Relaxed surfaces of Hf2IrMn (Amm2)

Miller indices refer to the conventional cell with roughly a = 4.2 Å, b = 3.3 Å, c = 9.9 Å. A slab's termination, or an adsorbate's site, needn't be the most stable one. Unless it was free, the lattice is the bulk crystal's, which may come from another functional.

A (111) slab (10 Hf, 5 Ir and 5 Mn atoms, net moment 15.4 μB), relaxed in r2SCAN with the first 6 atoms held:
20
Lattice="5.3668 0 0 -0.9334 5.3492 0 0 0 25.8263" pbc="T T F"
Ir 3.643 5.211 10.842
Mn -0.154 3.666 12.489
Hf 0.997 1.11 12.663
Hf 2.514 4.131 13.168
Ir 3.643 1.572 13.337
Mn 5.213 0.027 14.984
Mn 0.814 5.194 7.21
Hf 1.999 2.618 7.862
Hf 4.517 0.576 8.233
Ir 4.598 3.373 8.41
Hf 1.013 4.808 10.04
Mn 0.729 2 10.114
Hf 3.41 2.386 10.7
Hf 0.083 2.845 15.201
Ir 2.73 3.275 15.741
Hf 2.521 0.509 15.857
Mn 4.257 2.077 17.681
Hf 4.396 4.905 17.669
Hf 1.616 2.96 18.069
Ir 2.428 0.312 18.428

A (110) slab (16 Hf, 8 Ir and 8 Mn atoms, net moment 24.2 μB), relaxed in r2SCAN with the first 16 atoms held:
32
Lattice="5.43 0 0 0 10.2563 0 0 0 24.0015" pbc="T T F"
Mn 0.87 5.944 10.072
Hf 3.585 6.66 10.072
Hf 0.87 8.735 10.072
Ir 3.585 9.43 10.072
Mn 5.377 0.816 11.358
Hf 2.662 1.532 11.358
Hf 5.377 3.607 11.358
Ir 2.662 4.301 11.358
Mn 4.455 5.944 12.644
Hf 1.74 6.66 12.644
Hf 4.455 8.735 12.644
Ir 1.74 9.43 12.644
Mn 3.532 0.816 13.93
Hf 0.817 1.532 13.93
Hf 3.532 3.607 13.93
Ir 0.817 4.301 13.93
Mn 3.039 5.856 7.352
Hf 0.327 6.754 7.634
Hf 2.978 8.738 7.58
Ir 0.216 9.345 7.653
Mn 1.798 0.834 8.764
Hf 4.525 1.57 8.779
Hf 1.891 3.665 8.834
Ir 4.595 4.347 8.813
Mn 2.604 5.962 15.238
Hf 5.307 6.698 15.223
Hf 2.511 8.794 15.167
Ir 5.237 9.475 15.189
Ir 4.187 4.217 16.348
Hf 4.075 1.626 16.367
Hf 1.424 3.61 16.421
Mn 1.364 0.728 16.649
